Relaxed surfaces of HgNIO3 (Pnma)

Miller indices refer to the conventional cell with roughly a = 7.6 Å, b = 5.5 Å, c = 12.9 Å. A slab's termination, or an adsorbate's site, needn't be the most stable one. Unless it was free, the lattice is the bulk crystal's, which may come from another functional.

A (001) slab (4 Hg, 4 I, 4 N and 12 O atoms), relaxed in r2SCAN+rVV10:
24
Lattice="5.3112 0 0 0 7.3389 0 0 0 24.4463" pbc="T T F"
I 3.983 0.897 7.165
O 0.238 4.682 7.588
O 2.418 4.682 7.588
N 1.328 4.194 7.959
O 1.328 3.182 8.722
Hg 3.983 3.015 8.842
Hg 3.983 6.68 9.384
O 1.328 6.867 9.512
N 1.328 0.505 10.313
O 0.237 0.981 10.704
O 2.418 0.981 10.704
I 3.983 4.571 11.053
I 1.328 2.768 13.394
O 2.893 6.358 13.742
O 5.074 6.358 13.742
N 3.983 6.834 14.134
O 3.983 0.472 14.934
Hg 1.328 0.659 15.063
Hg 1.328 4.323 15.605
O 3.983 4.157 15.724
N 3.983 3.145 16.487
O 2.894 2.657 16.858
O 5.073 2.657 16.858
I 1.328 6.442 17.281

A (001) slab (8 Hg, 8 I, 8 N and 24 O atoms), relaxed in r2SCAN+rVV10 with the first 24 atoms held:
48
Lattice="5.3112 0 0 0 7.3389 0 0 0 37.0422" pbc="T T F"
I 1.328 2.761 13.438
O 2.894 6.351 13.749
O 5.073 6.351 13.749
N 3.983 6.826 14.141
O 3.983 0.463 14.944
Hg 1.328 0.638 15.096
Hg 1.328 4.307 15.648
O 3.983 4.133 15.801
N 3.983 3.157 16.603
O 2.894 2.682 16.995
O 5.073 2.682 16.995
I 1.328 6.431 17.306
I 3.983 0.908 19.736
O 0.239 4.657 20.047
O 2.417 4.657 20.047
N 1.328 4.182 20.439
O 1.328 3.206 21.242
Hg 3.983 3.031 21.394
Hg 3.983 6.701 21.946
O 1.328 6.876 22.099
N 1.328 0.513 22.901
O 0.239 0.988 23.293
O 2.417 0.988 23.293
I 3.983 4.578 23.604
I 3.983 0.897 7.165
O 0.238 4.682 7.588
O 2.418 4.682 7.588
N 1.328 4.194 7.959
O 1.328 3.182 8.722
Hg 3.983 3.015 8.842
Hg 3.983 6.68 9.384
O 1.328 6.867 9.512
N 1.328 0.505 10.313
O 0.237 0.981 10.704
O 2.418 0.981 10.704
I 3.983 4.571 11.053
I 1.328 2.768 25.989
O 2.893 6.358 26.338
O 5.074 6.358 26.338
N 3.983 6.834 26.73
O 3.983 0.472 27.53
Hg 1.328 0.659 27.658
Hg 1.328 4.323 28.2
O 3.983 4.157 28.32
N 3.983 3.145 29.083
O 2.894 2.657 29.454
O 5.073 2.657 29.454
I 1.328 6.442 29.877
